Relaxed structures: In0.0625Ga0.9375Sb/Al0.0625Ga0.9375Sb on GaSb(001)

Each layer is strained to the substrate's lattice, and an alloy is one quasirandom cell.

A superlattice of the two layers (Al2Ga44In2Sb48), relaxed in r2SCAN:
96
Lattice="8.6394 0 0 0 8.6394 0 0 0 36.8312" pbc="T T T"
In 0 0 0.783
Ga 4.32 0 0.802
Ga 0 4.32 0.79
Ga 4.32 4.32 0.807
Sb 2.157 4.32 2.334
Sb 6.483 4.32 2.334
Sb 2.242 0 2.41
Sb 6.398 0 2.41
Ga 2.175 2.178 3.895
Ga 6.465 2.178 3.895
Ga 2.175 6.461 3.895
Ga 6.465 6.461 3.895
Sb 0 2.159 5.408
Sb 4.32 2.173 5.432
Sb 0 6.48 5.408
Sb 4.32 6.466 5.432
Ga 0 0 6.945
Ga 4.32 0 6.95
Ga 0 4.32 6.941
Ga 4.32 4.32 6.947
Sb 2.159 0 8.48
Sb 6.48 0 8.48
Sb 2.172 4.32 8.458
Sb 6.467 4.32 8.458
Ga 2.178 2.174 9.994
Ga 6.462 2.174 9.993
Ga 2.178 6.465 9.993
Ga 6.462 6.465 9.994
Sb 0 2.241 11.476
Sb 0 6.398 11.476
Sb 4.32 2.156 11.552
Sb 4.32 6.483 11.552
In 0 0 13.102
Ga 4.32 0 13.097
Ga 0 4.32 13.082
Ga 4.32 4.32 13.076
Sb 2.165 4.32 14.614
Sb 6.474 4.32 14.614
Sb 2.25 0 14.715
Sb 6.389 0 14.715
Ga 2.184 2.188 16.186
Ga 6.456 2.188 16.186
Ga 2.184 6.451 16.186
Ga 6.456 6.451 16.186
Sb 0 2.171 17.687
Sb 4.32 2.187 17.741
Sb 0 6.469 17.687
Sb 4.32 6.452 17.741
Al 0 0 19.227
Ga 4.32 0 19.238
Ga 0 4.32 19.228
Ga 4.32 4.32 19.288
Sb 2.165 0 20.773
Sb 6.474 0 20.773
Sb 2.146 4.32 20.784
Sb 6.493 4.32 20.784
Ga 2.159 2.158 22.308
Ga 6.481 2.158 22.308
Ga 2.159 6.481 22.308
Ga 6.481 6.481 22.308
Sb 0 2.157 23.835
Sb 4.32 2.161 23.833
Sb 0 6.482 23.835
Sb 4.32 6.478 23.833
Ga 0 0 25.361
Ga 4.32 0 25.361
Ga 0 4.32 25.361
Ga 4.32 4.32 25.361
Sb 2.157 0 26.885
Sb 6.483 0 26.885
Sb 2.161 4.32 26.887
Sb 6.478 4.32 26.887
Ga 2.158 2.159 28.411
Ga 6.482 2.159 28.411
Ga 2.158 6.481 28.411
Ga 6.482 6.481 28.411
Sb 4.32 2.146 29.931
Sb 0 2.165 29.944
Sb 0 6.475 29.944
Sb 4.32 6.493 29.931
Ga 4.32 4.32 31.422
Al 0 0 31.489
Ga 4.32 0 31.483
Ga 0 4.32 31.477
Sb 2.171 0 33.027
Sb 6.468 0 33.027
Sb 2.188 4.32 32.971
Sb 6.451 4.32 32.971
Ga 2.188 2.184 34.527
Ga 6.451 2.184 34.527
Ga 2.188 6.455 34.527
Ga 6.451 6.455 34.527
Sb 0 2.25 36
Sb 0 6.39 36
Sb 4.32 2.165 36.1
Sb 4.32 6.474 36.1
